Relaxed structures: Fm-3m TiC(100) on R-3m CuAlO2(11-20)

6 cells of TiC(100) on 2 of CuAlO2(11-20), with [01-1] along [1-10-1]; the film is strained by +3.0% and −4.1% in the plane and +0.4% along its normal. The learned potential PET-MAD placed the film on the substrate, for up to three pairs of terminations. DFT then relaxed up to 6 Å on each side of the interface, with the rest of the substrate held and the rest of the film rigid, and the same atoms of each slab alone.

The interface (26 Al, 36 C, 26 Cu, 52 O and 36 Ti atoms), relaxed in r2SCAN+rVV10:
176
Lattice="1.6364 5.6484 0 -9.8183 0 0 0 0 43.2" pbc="T T F"
O -5.091 1.855 6.546
O -0.182 1.855 6.546
O -7.998 3.781 6.541
O -3.089 3.781 6.541
Cu -8.181 5.642 6.604
Cu -3.272 5.642 6.604
Al -6.545 2.819 6.793
Al -1.636 2.819 6.793
Al -4.092 2.822 7.875
Al 0.817 2.822 7.875
O -7.417 1.834 8.029
O -2.507 1.834 8.029
O -5.675 3.81 8.027
O -0.766 3.81 8.027
Cu -5.729 5.646 8.07
Cu -0.82 5.646 8.07
O -4.924 1.864 9.406
O -0.014 1.864 9.406
O -8.169 3.783 9.405
O -3.26 3.783 9.405
Cu -8.181 5.648 9.416
Cu -3.271 5.648 9.416
Al -6.547 2.824 9.473
Al -1.637 2.824 9.473
Al -4.092 2.825 10.82
Al 0.817 2.825 10.82
Cu -7.363 0 10.853
Cu -2.454 0 10.853
O -7.367 1.856 10.855
O -2.458 1.856 10.855
O -5.725 3.791 10.854
O -0.816 3.791 10.854
Cu -4.909 0 12.263
Cu 0 0 12.263
O -4.909 1.862 12.263
O 0 1.862 12.263
Al -6.546 2.824 12.263
Al -1.636 2.824 12.263
O -8.182 3.786 12.263
O -3.273 3.786 12.263
Cu -7.364 0 13.68
Cu -2.455 0 13.68
O -7.364 1.862 13.68
O -2.455 1.862 13.68
Al -4.091 2.824 13.68
Al 0.818 2.824 13.68
O -5.727 3.786 13.68
O -0.818 3.786 13.68
Cu -4.909 0 15.098
Cu 0 0 15.098
O -4.909 1.862 15.098
O 0 1.862 15.098
Al -6.546 2.824 15.098
Al -1.636 2.824 15.098
O -8.182 3.786 15.098
O -3.273 3.786 15.098
Cu -7.364 0 16.515
Cu -2.455 0 16.515
O -7.364 1.862 16.515
O -2.455 1.862 16.515
Al -4.091 2.824 16.515
Al 0.818 2.824 16.515
O -5.727 3.786 16.515
O -0.818 3.786 16.515
Cu -4.909 0 17.932
Cu 0 0 17.932
O -4.909 1.862 17.932
O 0 1.862 17.932
Al -6.546 2.824 17.932
Al -1.636 2.824 17.932
O -8.182 3.786 17.932
O -3.273 3.786 17.932
O -7.356 1.855 19.346
O -2.462 1.851 19.343
Al 0.82 2.828 19.338
O -0.831 3.793 19.338
Cu -0.834 5.644 19.334
Al -4.092 2.816 19.384
O -5.714 3.786 19.366
Cu -5.709 5.647 19.353
Cu -9.789 0.036 20.701
O -0.004 1.892 20.75
Al -1.66 2.813 20.745
O -8.157 3.824 20.692
O -4.919 1.833 20.798
Al -6.529 2.823 20.766
O -3.284 3.744 20.83
Cu -3.296 5.609 20.823
Cu -7.32 0.02 22.145
O -7.444 1.899 22.146
Al 0.832 2.952 22.148
O -0.833 3.785 22.145
Cu -0.831 5.607 22.128
O -2.43 1.771 22.189
O -5.662 3.801 22.28
Al -4.12 2.684 22.36
Cu -9.654 0.164 23.324
O -8.124 4.019 23.374
O -5.265 1.688 23.523
Al -1.516 2.737 23.495
Al -6.699 2.868 23.537
O 0.11 1.984 23.575
O -3.095 3.546 23.701
Cu -3.442 5.463 23.774
C -1.494 1.238 25.715
Ti 0.456 2.107 25.71
C -7.33 3.041 25.677
C -0.648 4.031 25.718
C -8.229 0.243 25.78
Ti 1.294 4.922 25.781
Ti -3.336 0.301 25.949
Ti -6.284 1.218 25.924
Ti -2.61 3.136 25.928
C -3.627 5.035 25.891
C -4.411 2.18 25.99
Ti -5.49 4.062 26.008
C 0.479 2.151 27.932
C 1.294 4.968 27.925
Ti -8.274 0.286 27.994
C -3.323 0.269 28.006
C -6.349 1.224 28.016
Ti -1.415 1.216 27.998
Ti -7.441 3.087 28.006
C -2.509 3.106 28.026
C -5.532 4.049 28.028
Ti -0.599 4.02 27.98
Ti -4.424 2.162 28.074
Ti -3.603 4.994 28.064
C -1.422 1.21 30.146
C -7.437 3.101 30.148
C -8.257 0.275 30.157
Ti -3.323 0.269 30.18
Ti -6.348 1.219 30.172
C -4.428 2.159 30.188
Ti 0.478 2.156 30.166
Ti -2.51 3.097 30.175
Ti -5.532 4.047 30.183
C -0.602 4.037 30.155
C -3.61 4.985 30.174
Ti 1.295 4.978 30.165
Ti -8.247 0.276 32.332
C -3.338 0.273 32.341
C -6.338 1.214 32.341
Ti -1.429 1.217 32.332
Ti -4.429 2.158 32.332
C 0.48 2.155 32.341
Ti -7.429 3.1 32.332
C -2.52 3.097 32.341
C -5.52 4.038 32.341
Ti -0.611 4.041 32.332
Ti -3.611 4.983 32.332
C 1.298 4.98 32.341
C -8.248 0.274 34.499
Ti -3.338 0.276 34.48
Ti -6.338 1.217 34.48
C -1.43 1.215 34.499
C -4.43 2.156 34.499
Ti 0.48 2.158 34.48
C -7.43 3.098 34.499
Ti -2.52 3.1 34.48
Ti -5.52 4.041 34.48
C -0.612 4.039 34.499
C -3.612 4.981 34.499
Ti 1.298 4.982 34.48
Ti -8.247 0.275 36.575
Ti -1.429 1.216 36.575
Ti -4.429 2.158 36.575
Ti -7.429 3.099 36.575
Ti -0.611 4.04 36.575
Ti -3.611 4.982 36.575
C -3.339 0.274 36.678
C -6.339 1.216 36.678
C 0.48 2.157 36.678
C -2.52 3.098 36.678
C -5.52 4.04 36.678
C 1.298 4.981 36.678

The strained slab of Fm-3m TiC(100) alone (36 C and 36 Ti atoms), relaxed in r2SCAN+rVV10:
72
Lattice="1.6364 5.6484 0 -9.8183 0 0 0 0 24" pbc="T T F"
C -8.249 0.265 6.555
C -1.431 1.207 6.555
C -4.431 2.148 6.555
C -7.431 3.089 6.555
C -0.612 4.031 6.555
C -3.612 4.972 6.555
Ti -3.339 0.265 6.659
Ti -6.339 1.207 6.659
Ti 0.479 2.148 6.659
Ti -2.521 3.089 6.659
Ti -5.521 4.031 6.659
Ti 1.297 4.972 6.659
C -3.339 0.265 8.738
C -6.339 1.206 8.738
C 0.479 2.148 8.738
C -2.521 3.089 8.738
C -5.521 4.031 8.738
C 1.297 4.972 8.738
Ti -8.249 0.265 8.771
Ti -1.43 1.207 8.771
Ti -4.43 2.148 8.771
Ti -7.43 3.089 8.771
Ti -0.612 4.031 8.771
Ti -3.612 4.972 8.771
C -8.248 0.265 10.906
Ti -3.339 0.265 10.922
Ti -6.339 1.206 10.922
C -1.43 1.206 10.906
C -4.43 2.147 10.906
Ti 0.479 2.148 10.922
C -7.43 3.089 10.906
Ti -2.521 3.089 10.922
Ti -5.521 4.03 10.922
C -0.612 4.03 10.906
C -3.612 4.971 10.906
Ti 1.297 4.972 10.922
Ti -8.248 0.266 13.079
C -3.339 0.263 13.088
C -6.339 1.204 13.088
Ti -1.43 1.207 13.079
Ti -4.43 2.148 13.079
C 0.479 2.146 13.088
Ti -7.43 3.09 13.079
C -2.521 3.087 13.088
C -5.521 4.028 13.088
Ti -0.611 4.031 13.079
Ti -3.611 4.973 13.079
C 1.298 4.97 13.088
C -8.249 0.264 15.246
Ti -3.339 0.266 15.227
Ti -6.339 1.207 15.227
C -1.431 1.205 15.246
C -4.431 2.146 15.246
Ti 0.479 2.148 15.227
C -7.431 3.088 15.246
Ti -2.521 3.09 15.227
Ti -5.521 4.031 15.227
C -0.613 4.029 15.246
C -3.613 4.971 15.246
Ti 1.298 4.973 15.227
Ti -8.248 0.265 17.322
Ti -1.43 1.206 17.322
Ti -4.43 2.148 17.322
Ti -7.43 3.089 17.322
Ti -0.612 4.03 17.322
Ti -3.612 4.972 17.322
C -3.34 0.264 17.425
C -6.34 1.206 17.425
C 0.479 2.147 17.425
C -2.521 3.088 17.425
C -5.521 4.03 17.425
C 1.297 4.971 17.425
